Relaxed structures: P4/mbm Ta3B2(100) on Pmmn Ag3Sn(001)

3 cells of Ta3B2(100) on 2 of Ag3Sn(001), with [010] along [010]; the film is strained by −2.4% and −3.2% in the plane and +1.3% along its normal. The learned potential PET-MAD placed the film on the substrate, for up to three pairs of terminations. DFT then relaxed up to 6 Å on each side of the interface, with the rest of the substrate held and the rest of the film rigid, and the same atoms of each slab alone.

The interface (36 Ag, 24 B, 12 Sn and 36 Ta atoms), relaxed in r2SCAN+rVV10:
108
Lattice="0 6.0215 0 -9.527 0 0 0 0 40.32" pbc="T T F"
Sn -7.144 0.001 6.659
Sn -2.381 0.001 6.659
Ag -7.143 3.011 6.892
Ag -2.38 3.011 6.892
Ag -9.523 1.472 7.534
Ag -4.76 1.472 7.534
Ag -9.525 4.548 7.538
Ag -4.762 4.548 7.538
Ag -7.144 1.474 9.287
Ag -2.381 1.474 9.287
Ag -7.145 4.544 9.289
Ag -2.381 4.544 9.289
Sn -4.764 3.009 10.145
Sn 0 3.009 10.145
Ag -4.765 6.021 10.089
Ag -0.002 6.021 10.089
Sn -7.145 0 11.869
Sn -2.382 0 11.869
Ag -7.145 3.011 11.894
Ag -2.382 3.011 11.894
Ag -4.764 1.505 12.741
Ag 0 1.505 12.741
Ag -4.764 4.517 12.741
Ag 0 4.517 12.741
Ag -7.145 1.506 14.425
Ag -2.382 1.506 14.425
Ag -7.145 4.516 14.425
Ag -2.382 4.516 14.425
Ag -4.764 0 15.271
Ag 0 0 15.271
Sn -4.764 3.011 15.297
Sn 0 3.011 15.297
Sn -7.146 0.074 16.928
Ag -7.145 3.011 16.872
Ag -2.384 3.026 17.041
Sn -2.384 0.018 17.096
Ag -4.619 4.583 17.962
Ag -0.148 4.582 17.959
Ag -4.561 1.497 18.124
Ag -0.209 1.496 18.125
Ag -7.149 4.526 19.18
Ag -7.149 1.563 19.292
Ag -2.386 2.588 19.98
Sn -9.229 3.186 20.398
Sn -5.069 3.187 20.399
Ag -2.387 5.636 20.569
Ag -9.002 5.939 20.617
Ag -5.298 5.939 20.617
Ta -7.15 1.657 22.3
Ta -3.921 1.651 22.419
Ta -0.852 1.651 22.419
B -8.753 0.135 22.915
B -5.547 0.135 22.916
B -2.387 0.102 22.926
Ta -8.722 3.777 23.214
Ta -5.578 3.777 23.214
Ta -2.387 3.788 23.192
B -8.732 1.472 24.09
B -5.569 1.472 24.09
B -2.387 1.454 24.148
Ta -7.15 5.691 24.522
Ta -3.98 5.673 24.543
Ta -0.794 5.673 24.543
Ta -7.15 2.726 25.37
Ta -3.976 2.723 25.372
Ta -0.798 2.723 25.372
B -8.733 4.427 25.834
B -5.567 4.427 25.834
B -2.387 4.418 25.841
Ta -8.735 0.771 26.509
Ta -5.566 0.772 26.509
Ta -2.387 0.769 26.517
B -8.738 3.115 27.158
B -5.563 3.115 27.158
B -2.387 3.116 27.162
Ta -7.15 4.85 27.623
Ta -3.975 4.85 27.623
Ta -0.799 4.85 27.623
Ta -7.15 1.839 28.522
Ta -3.975 1.839 28.522
Ta -0.799 1.839 28.522
B -8.738 0.107 28.968
B -5.562 0.107 28.968
B -2.386 0.107 28.968
Ta -8.739 3.79 29.623
Ta -5.563 3.79 29.623
Ta -2.387 3.79 29.623
B -8.739 1.428 30.294
B -5.563 1.428 30.294
B -2.387 1.428 30.294
Ta -7.151 5.732 30.759
Ta -3.975 5.732 30.759
Ta -0.799 5.732 30.759
Ta -7.151 2.697 31.584
Ta -3.975 2.697 31.584
Ta -0.799 2.697 31.584
B -8.74 4.498 32.015
B -5.564 4.498 32.015
B -2.389 4.498 32.015
Ta -8.739 0.772 32.921
Ta -5.564 0.772 32.921
Ta -2.388 0.772 32.921
B -8.739 3.153 33.202
B -5.564 3.153 33.202
B -2.388 3.153 33.202
Ta -7.152 4.644 33.71
Ta -3.976 4.644 33.71
Ta -0.8 4.644 33.71

The strained slab of P4/mbm Ta3B2(100) alone (24 B and 36 Ta atoms), relaxed in r2SCAN+rVV10:
60
Lattice="0 6.0215 0 -9.527 0 0 0 0 25.6" pbc="T T F"
Ta -7.152 1.655 7.118
Ta -3.977 1.655 7.118
Ta -0.801 1.655 7.118
B -8.74 0.175 7.64
B -5.565 0.175 7.64
B -2.389 0.175 7.64
Ta -8.74 3.791 7.929
Ta -5.565 3.791 7.929
Ta -2.389 3.791 7.929
B -8.74 1.499 8.835
B -5.565 1.499 8.835
B -2.389 1.499 8.835
Ta -7.153 5.688 9.254
Ta -3.977 5.688 9.254
Ta -0.801 5.688 9.254
Ta -7.152 2.739 10.095
Ta -3.977 2.739 10.095
Ta -0.801 2.739 10.095
B -8.74 4.435 10.568
B -5.565 4.435 10.568
B -2.389 4.435 10.568
Ta -8.74 0.779 11.234
Ta -5.565 0.779 11.234
Ta -2.389 0.779 11.234
B -8.74 3.126 11.889
B -5.565 3.126 11.889
B -2.389 3.126 11.889
Ta -7.152 4.862 12.351
Ta -3.977 4.862 12.351
Ta -0.801 4.862 12.351
Ta -7.152 1.851 13.25
Ta -3.977 1.851 13.25
Ta -0.801 1.851 13.25
B -8.74 0.118 13.697
B -5.564 0.118 13.697
B -2.388 0.118 13.697
Ta -8.741 3.802 14.352
Ta -5.565 3.802 14.352
Ta -2.389 3.802 14.352
B -8.741 1.44 15.022
B -5.565 1.44 15.022
B -2.389 1.44 15.022
Ta -7.153 5.744 15.487
Ta -3.977 5.744 15.487
Ta -0.801 5.744 15.487
Ta -7.153 2.709 16.313
Ta -3.977 2.709 16.313
Ta -0.801 2.709 16.313
B -8.742 4.51 16.743
B -5.567 4.51 16.743
B -2.391 4.51 16.743
Ta -8.742 0.784 17.649
Ta -5.566 0.784 17.649
Ta -2.39 0.784 17.649
B -8.741 3.164 17.93
B -5.566 3.164 17.93
B -2.39 3.164 17.93
Ta -7.154 4.656 18.438
Ta -3.978 4.656 18.438
Ta -0.802 4.656 18.438

The interface (36 Ag, 24 B, 12 Sn and 36 Ta atoms), relaxed in r2SCAN+rVV10:
108
Lattice="0 6.0215 0 -9.527 0 0 0 0 40.32" pbc="T T F"
Sn -7.144 0.001 6.623
Sn -2.381 0.001 6.623
Ag -7.143 3.011 6.856
Ag -2.38 3.011 6.856
Ag -9.523 1.472 7.498
Ag -4.76 1.472 7.498
Ag -9.525 4.548 7.502
Ag -4.762 4.548 7.502
Ag -7.144 1.474 9.251
Ag -2.381 1.474 9.251
Ag -7.145 4.544 9.253
Ag -2.381 4.544 9.253
Sn -4.764 3.009 10.109
Sn 0 3.009 10.109
Ag -4.765 6.021 10.053
Ag -0.002 6.021 10.053
Sn -7.145 0 11.833
Sn -2.382 0 11.833
Ag -7.145 3.011 11.858
Ag -2.382 3.011 11.858
Ag -4.764 1.505 12.705
Ag 0 1.505 12.705
Ag -4.764 4.517 12.705
Ag 0 4.517 12.705
Ag -7.145 1.506 14.389
Ag -2.382 1.506 14.389
Ag -7.145 4.516 14.389
Ag -2.382 4.516 14.389
Ag -4.764 0 15.236
Ag 0 0 15.236
Sn -4.764 3.011 15.261
Sn 0 3.011 15.261
Ag -7.146 3.002 16.829
Ag -2.379 3.018 16.915
Sn -2.38 0.012 17.007
Sn -7.145 5.948 16.982
Ag -4.556 1.563 18.001
Ag -0.197 1.562 17.997
Ag -4.585 4.489 17.98
Ag -0.177 4.489 17.988
Ag -7.138 1.582 19.165
Ag -7.142 4.31 19.272
Ag -2.375 3.129 19.782
Ag -2.374 5.994 19.872
Ag -9.048 0.002 20.263
Ag -5.228 6.018 20.262
Sn -8.929 2.567 21.169
Sn -5.337 2.565 21.166
Ta -7.134 4.701 22.12
Ta -3.773 4.657 22.087
Ta -0.973 4.657 22.086
B -7.135 2.374 23.005
B -3.947 2.399 23.108
B -0.797 2.4 23.108
Ta -8.752 0.558 23.349
Ta -5.518 0.558 23.349
Ta -2.371 0.628 23.37
Ta -8.72 3.656 24.221
Ta -5.55 3.656 24.221
Ta -2.372 3.649 24.269
B -7.135 5.38 24.64
B -3.951 5.367 24.658
B -0.792 5.367 24.658
Ta -7.135 1.672 25.324
Ta -3.966 1.668 25.36
Ta -0.776 1.668 25.36
B -7.135 4.029 26
B -3.967 4.036 26.025
B -0.775 4.036 26.025
Ta -8.719 5.764 26.463
Ta -5.551 5.764 26.463
Ta -2.371 5.765 26.477
Ta -8.719 2.756 27.36
Ta -5.551 2.756 27.36
Ta -2.371 2.755 27.366
B -7.135 1.025 27.8
B -3.959 1.025 27.8
B -0.783 1.025 27.8
Ta -7.135 4.698 28.475
Ta -3.96 4.698 28.475
Ta -0.784 4.698 28.475
B -7.135 2.35 29.136
B -3.959 2.35 29.136
B -0.783 2.35 29.136
Ta -8.723 0.606 29.591
Ta -5.548 0.606 29.591
Ta -2.372 0.606 29.591
Ta -8.723 3.639 30.469
Ta -5.547 3.639 30.469
Ta -2.372 3.639 30.469
B -7.136 5.364 30.963
B -3.96 5.364 30.963
B -0.785 5.364 30.963
Ta -7.135 1.689 31.559
Ta -3.959 1.689 31.559
Ta -0.783 1.689 31.559
B -7.136 4.007 32.232
B -3.961 4.007 32.232
B -0.785 4.007 32.232
Ta -8.724 5.737 32.791
Ta -5.549 5.737 32.791
Ta -2.373 5.737 32.791
Ta -8.726 2.743 33.571
Ta -5.55 2.743 33.571
Ta -2.375 2.743 33.571
B -7.138 1.121 33.77
B -3.962 1.121 33.77
B -0.786 1.121 33.77

The strained slab of P4/mbm Ta3B2(100) alone (24 B and 36 Ta atoms), relaxed in r2SCAN+rVV10:
60
Lattice="0 6.0215 0 -9.527 0 0 0 0 25.6" pbc="T T F"
Ta -7.136 4.52 6.994
Ta -3.956 4.52 6.994
Ta -0.783 4.518 6.993
B -7.134 2.405 7.885
B -3.958 2.405 7.884
B -0.782 2.405 7.885
Ta -8.722 0.635 8.071
Ta -5.546 0.634 8.071
Ta -2.37 0.635 8.072
Ta -8.722 3.657 9.067
Ta -5.546 3.657 9.067
Ta -2.37 3.658 9.067
B -7.134 5.393 9.392
B -3.958 5.393 9.392
B -0.782 5.393 9.392
Ta -7.134 1.669 10.15
Ta -3.958 1.669 10.15
Ta -0.782 1.669 10.15
B -7.134 4.037 10.842
B -3.958 4.037 10.842
B -0.782 4.037 10.842
Ta -8.722 5.775 11.249
Ta -5.546 5.775 11.249
Ta -2.37 5.775 11.249
Ta -8.722 2.763 12.168
Ta -5.546 2.763 12.168
Ta -2.37 2.763 12.168
B -7.133 1.033 12.599
B -3.958 1.033 12.599
B -0.782 1.033 12.599
Ta -7.134 4.706 13.273
Ta -3.958 4.706 13.273
Ta -0.783 4.706 13.273
B -7.134 2.358 13.935
B -3.958 2.358 13.935
B -0.782 2.358 13.935
Ta -8.722 0.615 14.389
Ta -5.546 0.615 14.389
Ta -2.371 0.615 14.389
Ta -8.722 3.647 15.267
Ta -5.546 3.647 15.267
Ta -2.37 3.647 15.267
B -7.135 5.372 15.762
B -3.959 5.372 15.762
B -0.783 5.372 15.762
Ta -7.133 1.697 16.358
Ta -3.958 1.697 16.358
Ta -0.782 1.697 16.358
B -7.135 4.015 17.031
B -3.959 4.015 17.031
B -0.784 4.015 17.031
Ta -8.723 5.746 17.59
Ta -5.547 5.746 17.59
Ta -2.372 5.746 17.59
Ta -8.725 2.751 18.37
Ta -5.549 2.751 18.37
Ta -2.374 2.751 18.37
B -7.136 1.129 18.569
B -3.961 1.129 18.569
B -0.785 1.129 18.569

The interface (36 Ag, 24 B, 12 Sn and 36 Ta atoms), relaxed in r2SCAN+rVV10:
108
Lattice="0 6.0215 0 -9.527 0 0 0 0 40.32" pbc="T T F"
Sn -7.144 0.001 6.646
Sn -2.381 0.001 6.646
Ag -7.143 3.011 6.879
Ag -2.38 3.011 6.879
Ag -9.523 1.472 7.521
Ag -4.76 1.472 7.521
Ag -9.525 4.548 7.525
Ag -4.762 4.548 7.525
Ag -7.144 1.474 9.273
Ag -2.381 1.474 9.273
Ag -7.145 4.544 9.276
Ag -2.381 4.544 9.276
Sn -4.764 3.009 10.131
Sn 0 3.009 10.131
Ag -4.765 6.021 10.075
Ag -0.002 6.021 10.075
Sn -7.145 0 11.856
Sn -2.382 0 11.856
Ag -7.145 3.011 11.881
Ag -2.382 3.011 11.881
Ag -4.764 1.505 12.727
Ag 0 1.505 12.727
Ag -4.764 4.517 12.727
Ag 0 4.517 12.727
Ag -7.145 1.506 14.412
Ag -2.382 1.506 14.412
Ag -7.145 4.516 14.412
Ag -2.382 4.516 14.412
Ag -4.764 0 15.258
Ag 0 0 15.258
Sn -4.764 3.011 15.283
Sn 0 3.011 15.283
Sn -7.199 0.013 17.128
Sn -2.325 0.024 17.122
Ag -7.13 2.98 17.067
Ag -2.396 2.972 17.064
Ag -0.002 4.413 17.727
Ag -4.775 1.507 17.775
Ag -4.747 4.555 17.771
Ag -9.522 1.57 18.006
Ag -6.988 4.448 19.569
Ag -2.467 4.452 19.557
Ag -7.209 1.387 20.028
Ag -2.243 1.373 20.053
Ag -9.486 5.709 20.06
Ag -4.729 0.175 20.197
Sn -4.72 2.933 20.196
Sn -9.491 2.763 20.752
B -6.323 0.346 22.075
B -3.137 0.346 22.076
B -9.492 0.388 22.187
Ta -7.909 4.694 22.343
Ta -1.55 4.695 22.34
Ta -4.731 4.619 22.414
Ta -4.729 1.79 23.14
Ta -7.896 1.773 23.182
Ta -1.561 1.773 23.184
B -9.493 3.495 23.742
B -6.328 3.478 23.716
B -3.131 3.478 23.715
Ta -9.493 5.802 24.377
Ta -6.315 5.803 24.352
Ta -3.144 5.803 24.351
B -9.493 2.132 24.967
B -6.312 2.131 24.971
B -3.147 2.131 24.971
Ta -7.904 3.856 25.466
Ta -4.729 3.86 25.462
Ta -1.555 3.856 25.466
Ta -7.9 0.875 26.345
Ta -4.729 0.878 26.339
Ta -1.559 0.875 26.345
B -9.493 5.15 26.809
B -6.316 5.152 26.803
B -3.143 5.152 26.803
Ta -9.493 2.793 27.479
Ta -6.317 2.793 27.479
Ta -3.142 2.793 27.479
B -9.492 0.446 28.154
B -6.317 0.446 28.154
B -3.141 0.446 28.154
Ta -7.905 4.735 28.582
Ta -4.73 4.735 28.582
Ta -1.554 4.735 28.582
Ta -7.905 1.719 29.485
Ta -4.729 1.719 29.485
Ta -1.554 1.719 29.485
B -9.493 3.446 29.909
B -6.317 3.446 29.909
B -3.142 3.446 29.909
Ta -9.493 5.814 30.597
Ta -6.317 5.814 30.597
Ta -3.142 5.814 30.597
B -9.493 2.095 31.319
B -6.317 2.095 31.319
B -3.142 2.095 31.319
Ta -7.905 3.818 31.676
Ta -4.729 3.818 31.676
Ta -1.554 3.818 31.676
Ta -7.907 0.831 32.635
Ta -4.731 0.831 32.635
Ta -1.555 0.831 32.635
B -9.493 5.087 32.826
B -6.318 5.087 32.826
B -3.142 5.087 32.826
Ta -9.492 2.978 33.721
Ta -6.317 2.978 33.721
Ta -3.141 2.978 33.721

The strained slab of P4/mbm Ta3B2(100) alone (24 B and 36 Ta atoms), relaxed in r2SCAN+rVV10:
60
Lattice="0 6.0215 0 -9.527 0 0 0 0 25.6" pbc="T T F"
B -9.492 0.359 6.991
B -6.316 0.359 6.991
B -3.14 0.359 6.991
Ta -7.904 4.777 7.222
Ta -4.728 4.777 7.222
Ta -1.552 4.777 7.222
Ta -7.904 1.749 7.983
Ta -4.728 1.749 7.983
Ta -1.552 1.749 7.983
B -9.492 3.486 8.538
B -6.316 3.486 8.537
B -3.14 3.486 8.538
Ta -9.492 5.795 9.225
Ta -6.316 5.795 9.225
Ta -3.14 5.795 9.225
B -9.492 2.13 9.799
B -6.316 2.13 9.799
B -3.14 2.13 9.799
Ta -7.904 3.829 10.302
Ta -4.728 3.829 10.302
Ta -1.552 3.829 10.302
Ta -7.904 0.87 11.188
Ta -4.728 0.87 11.188
Ta -1.552 0.87 11.188
B -9.492 5.137 11.653
B -6.316 5.137 11.653
B -3.14 5.137 11.653
Ta -9.492 2.784 12.327
Ta -6.316 2.784 12.327
Ta -3.14 2.784 12.327
B -9.491 0.437 13.002
B -6.315 0.437 13.002
B -3.14 0.437 13.002
Ta -7.904 4.726 13.431
Ta -4.728 4.726 13.431
Ta -1.553 4.726 13.431
Ta -7.904 1.71 14.333
Ta -4.728 1.71 14.333
Ta -1.553 1.71 14.333
B -9.492 3.438 14.757
B -6.316 3.438 14.757
B -3.14 3.438 14.757
Ta -9.492 5.805 15.445
Ta -6.316 5.805 15.445
Ta -3.14 5.805 15.445
B -9.492 2.086 16.167
B -6.316 2.086 16.167
B -3.14 2.086 16.167
Ta -7.904 3.809 16.524
Ta -4.728 3.809 16.524
Ta -1.552 3.809 16.524
Ta -7.905 0.822 17.483
Ta -4.73 0.822 17.483
Ta -1.554 0.822 17.483
B -9.492 5.078 17.674
B -6.317 5.078 17.674
B -3.141 5.078 17.674
Ta -9.491 2.969 18.569
Ta -6.316 2.969 18.569
Ta -3.14 2.969 18.569
